Relaxed surfaces of UB4O8 (C2/c)

Miller indices refer to the conventional cell with roughly a = 15.9 Å, b = 4.2 Å, c = 7.2 Å, beta = 114.1°. A slab's termination, or an adsorbate's site, needn't be the most stable one. Unless it was free, the lattice is the bulk crystal's, which may come from another functional.

A (310) slab (32 B, 64 O and 8 U atoms), relaxed in r2SCAN:
104
Lattice="7.2562 0 0 3.2344 9.6304 0 0 0 28.1193" pbc="T T F"
O 3.109 6.947 7.666
O 4.553 8.931 7.98
O 3.769 2.57 8.099
B 3.216 5.75 8.233
O 2.132 4.849 8.25
B 3.392 8.136 8.41
O 6.465 7.626 8.696
B 5.679 8.719 8.717
O 9.516 8.876 8.694
U 1.797 2.22 8.797
O 7.337 4.078 8.931
B 8.189 5.121 8.929
O 4.353 5.378 8.945
O 6.91 1.572 8.991
B 6.305 0.342 9.533
O 2.764 0.15 9.574
U 5.227 3.084 9.565
O 8.134 6.224 9.749
B 6.955 7.099 9.917
O 3.868 7.536 9.94
O 4.982 0.783 9.956
B 4.532 6.228 10.163
B 3.885 0.077 10.51
O 3.193 2.91 10.531
O 5.914 6.346 10.593
O 7.396 8.298 10.85
O 7.103 0.015 10.852
O 1.3 1.908 11.158
B 3.419 8.23 11.18
O 3.931 5.508 11.272
B 2.658 2.127 11.636
B 7.428 1.181 11.746
O 3.431 0.826 11.794
O 9.535 7.539 11.782
O 6.3 2.056 11.859
U 1.832 5.114 12.056
B 8.187 7.959 12.096
O 4.552 8.211 12.089
O 6.954 4.326 12.224
O 7.606 6.77 12.708
B 6.318 3.145 12.783
O 2.702 2.893 12.853
U 5.454 5.985 12.969
O 8.172 9.061 13.034
B 3.802 0.302 13.146
O 0.549 0.662 13.101
O 4.971 3.588 13.11
B 4.551 8.999 13.279
B 3.864 2.879 13.719
O 3.288 5.63 13.734
O 5.913 9.24 13.745
O 4.204 1.477 14.045
O 7.074 2.777 14.075
B 7.413 1.375 14.4
O 8.599 4.645 14.375
O 3.968 8.254 14.386
B 2.705 4.886 14.841
O 6.307 0.666 15.009
O 3.472 3.592 15.018
B 7.476 3.952 14.973
O 6.34 4.824 15.086
U 9.058 7.9 15.15
B 4.96 1.109 15.337
O 1.32 1.361 15.266
O 6.907 7.114 15.412
O 7.558 9.558 15.896
O 2.704 5.673 16.03
B 6.326 5.925 16.023
U 5.424 8.77 16.063
O 4.978 2.198 16.261
O 7.847 3.428 16.326
O 4.977 6.346 16.338
B 3.849 3.073 16.373
B 1.364 2.127 16.483
O 3.325 8.376 16.848
B 3.837 5.654 16.939
O 2.722 2.346 16.962
O 4.175 4.239 17.267
O 7.116 5.587 17.27
O 8.599 7.538 17.526
O 0.828 1.344 17.588
B 7.393 4.177 17.609
B 2.724 7.657 17.956
O 6.296 3.471 18.164
O 3.388 6.349 18.18
B 7.557 6.786 18.202
O 6.378 7.661 18.37
O 8.514 4.104 18.546
U 6.051 1.17 18.555
B 4.973 3.912 18.586
O 4.367 2.682 19.128
O 3.941 0.176 19.188
O 2.903 8.507 19.175
B 6.323 8.763 19.19
U 2.225 2.035 19.322
O 4.996 5.009 19.425
B 8.833 5.166 19.403
O 8.048 6.258 19.423
B 3.864 5.748 19.71
B 4.04 8.134 19.886
O 5.124 9.036 19.869
O 7.509 1.684 20.021
O 2.703 4.953 20.139
O 4.147 6.938 20.454

A (20-1) slab (32 B, 64 O and 8 U atoms), relaxed in r2SCAN:
104
Lattice="8.4448 0 0 2.1112 8.2949 0 0 0 27.6307" pbc="T T F"
O 2.952 7.841 7.793
O 7.174 7.841 7.793
O 0.892 2.226 8.11
O 5.114 2.226 8.11
O 4.878 6.773 8.694
O 9.1 6.773 8.694
B 3.485 7.068 8.81
B 7.708 7.068 8.81
O 2.702 5.601 8.916
O 6.924 5.601 8.916
U 3.767 0.789 8.956
U 7.989 0.789 8.956
B 3.375 4.416 9.09
O 4.771 4.43 9.104
B 7.598 4.416 9.09
O 8.993 4.43 9.104
B 1.266 3.013 9.191
B 5.488 3.013 9.191
O 2.711 3.262 9.225
O 6.933 3.262 9.225
B 5.493 5.74 9.437
B 9.715 5.74 9.437
O 3.159 7.707 10.068
O 7.382 7.707 10.068
O 0.811 2.348 10.382
O 5.033 2.348 10.382
O 5.521 5.939 10.84
O 9.743 5.939 10.84
O 3.323 0.473 11.323
O 7.546 0.473 11.323
B 0.843 2.573 11.807
B 5.065 2.573 11.807
O 3.601 4.979 11.864
O 7.823 4.979 11.864
B 5.024 5.195 11.982
B 9.246 5.195 11.982
O 1.515 3.858 12.131
O 5.738 3.858 12.131
O 3.629 2.645 12.321
O 7.852 2.645 12.321
U 2.821 7.423 12.253
U 7.044 7.423 12.253
B 2.929 1.3 12.429
B 7.152 1.3 12.429
O 1.496 1.498 12.497
O 5.719 1.498 12.497
B 2.958 3.935 12.63
B 7.181 3.935 12.63
O 5.348 6.044 13.103
O 9.57 6.044 13.103
O 3.381 0.548 13.595
O 7.603 0.548 13.595
O 2.953 4.229 14.036
O 7.175 4.229 14.036
O 3.097 7.028 14.528
O 7.319 7.028 14.528
B 3.375 0.842 15
B 7.598 0.842 15
O 4.837 3.279 15.134
O 9.06 3.279 15.134
B 3.404 3.477 15.202
B 7.627 3.477 15.202
O 2.704 2.131 15.309
O 6.927 2.131 15.309
U 5.624 5.648 15.377
U 9.846 5.648 15.377
O 0.596 0.918 15.5
O 4.818 0.918 15.5
B 3.421 7.877 15.649
B 7.643 7.877 15.649
B 1.268 2.203 15.824
B 5.491 2.203 15.824
O 4.844 8.093 15.767
O 9.066 8.093 15.767
O 3.01 4.304 16.308
O 7.233 4.304 16.308
O 2.924 7.132 16.79
O 7.146 7.132 16.79
O 1.301 2.429 17.248
O 5.523 2.429 17.248
O 5.286 5.365 17.563
O 9.508 5.365 17.563
B 2.952 7.331 18.193
B 7.174 7.331 18.193
O 3.623 1.515 18.405
O 7.845 1.515 18.405
B 0.846 1.764 18.439
B 5.068 1.764 18.439
O 1.563 0.347 18.526
O 5.785 0.347 18.526
B 2.958 0.361 18.541
B 7.181 0.361 18.541
U 2.567 3.988 18.675
U 6.789 3.988 18.675
O 5.743 7.47 18.714
O 9.965 7.47 18.714
B 4.96 6.004 18.821
B 9.182 6.004 18.821
O 3.567 6.298 18.937
O 7.789 6.298 18.937
O 1.219 2.551 19.521
O 5.442 2.551 19.521
O 5.493 5.231 19.838
O 9.716 5.231 19.838

A (110) slab (32 B, 64 O and 8 U atoms), relaxed in r2SCAN:
104
Lattice="7.2562 0 0 -3.2344 7.5557 0 0 0 31.6277" pbc="T T F"
O 2.408 3.996 7.617
O 3.457 1.866 8.028
B 3.473 3.202 8.01
O 0.243 4.98 8.018
B 1.257 4.141 8.357
O 4.635 3.835 8.504
O 3.965 6.894 8.804
U -1.494 5.978 8.863
O 4.984 0.247 9.068
B 3.903 1.143 9.194
O -0.285 1.698 9.178
B 6.365 0.438 9.432
O 1.261 3.533 9.632
O 2.705 0.501 9.747
B 4.879 3.542 9.942
B 0.095 2.686 10.063
O 4.224 2.299 10.318
O -0.987 3.666 10.344
O 4.354 4.748 10.637
O 6.383 0.114 10.946
O 0.02 6.156 11.005
U 2.213 5.456 11.131
B -0.53 7.523 11.07
O 0.534 2.019 11.446
O -1.876 7.253 11.525
B 0.221 0.586 11.723
B 3.802 2.234 11.744
O 2.675 3.117 11.981
O 3.469 0.808 12.051
B 1.314 2.86 12.418
O 0.735 4.2 12.475
U -1.417 4.966 12.481
O 4.938 2.635 12.557
O 3.676 5.639 12.937
O 1.729 6.792 13.102
O -0.179 0.485 13.223
B 3.849 0.124 13.353
B 3.097 6.79 13.61
O 1.314 2.274 13.749
O -0.527 6.933 13.811
B 4.959 2.428 13.982
B 0.173 1.531 14.213
O 4.195 1.169 14.347
O -0.938 2.413 14.487
O 4.381 3.564 14.676
O 3.1 6.594 15.035
U 2.209 4.207 15.136
O 0.036 5.007 15.091
B -0.541 6.339 15.125
O 0.574 0.832 15.521
O -1.9 6.081 15.563
B 3.799 1.061 15.818
B 4.248 6.971 15.812
O 2.69 1.951 16.067
O 0.217 7.2 16.108
B 1.332 1.694 16.505
O 0.755 3.025 16.538
U -1.418 3.826 16.493
O 4.947 1.438 16.595
O 3.666 4.468 16.954
O 1.729 5.62 17.143
O 3.852 6.863 17.283
B 0.617 6.501 17.417
B 3.088 5.604 17.648
O 1.317 1.1 17.819
O -0.523 5.759 17.881
B 4.95 1.243 18.02
B 0.176 0.353 18.276
O 0.97 7.548 18.407
O 6.318 1.241 18.528
O 4.371 2.394 18.693
U 2.208 3.066 19.149
O 3.109 5.398 19.073
O 0.056 3.833 19.155
B -0.524 5.172 19.212
O -1.885 4.916 19.649
O -2.678 7.225 19.579
B 4.245 5.799 19.886
B 0.57 7.447 19.907
O 2.667 0.779 20.105
O 0.257 6.013 20.184
U 5.834 2.577 20.499
B 1.32 0.51 20.56
O 0.77 1.877 20.624
O 4.898 0.363 20.684
O 3.692 3.285 20.993
O 1.777 4.366 21.286
O 3.823 5.733 21.312
B 0.696 5.347 21.567
B 3.168 4.491 21.688
O -1.914 7.531 21.883
O -0.471 4.5 21.998
B 4.916 0.039 22.197
B 4.144 6.89 22.436
O 1.075 6.334 22.451
O 6.297 0.23 22.561
O 4.082 1.139 22.826
U 2.284 2.054 22.767
O 3.412 4.198 23.126
B -0.467 3.891 23.273
O 0.547 3.052 23.612
B 4.574 4.831 23.62
O 4.589 6.167 23.602
O -1.617 4.037 24.013
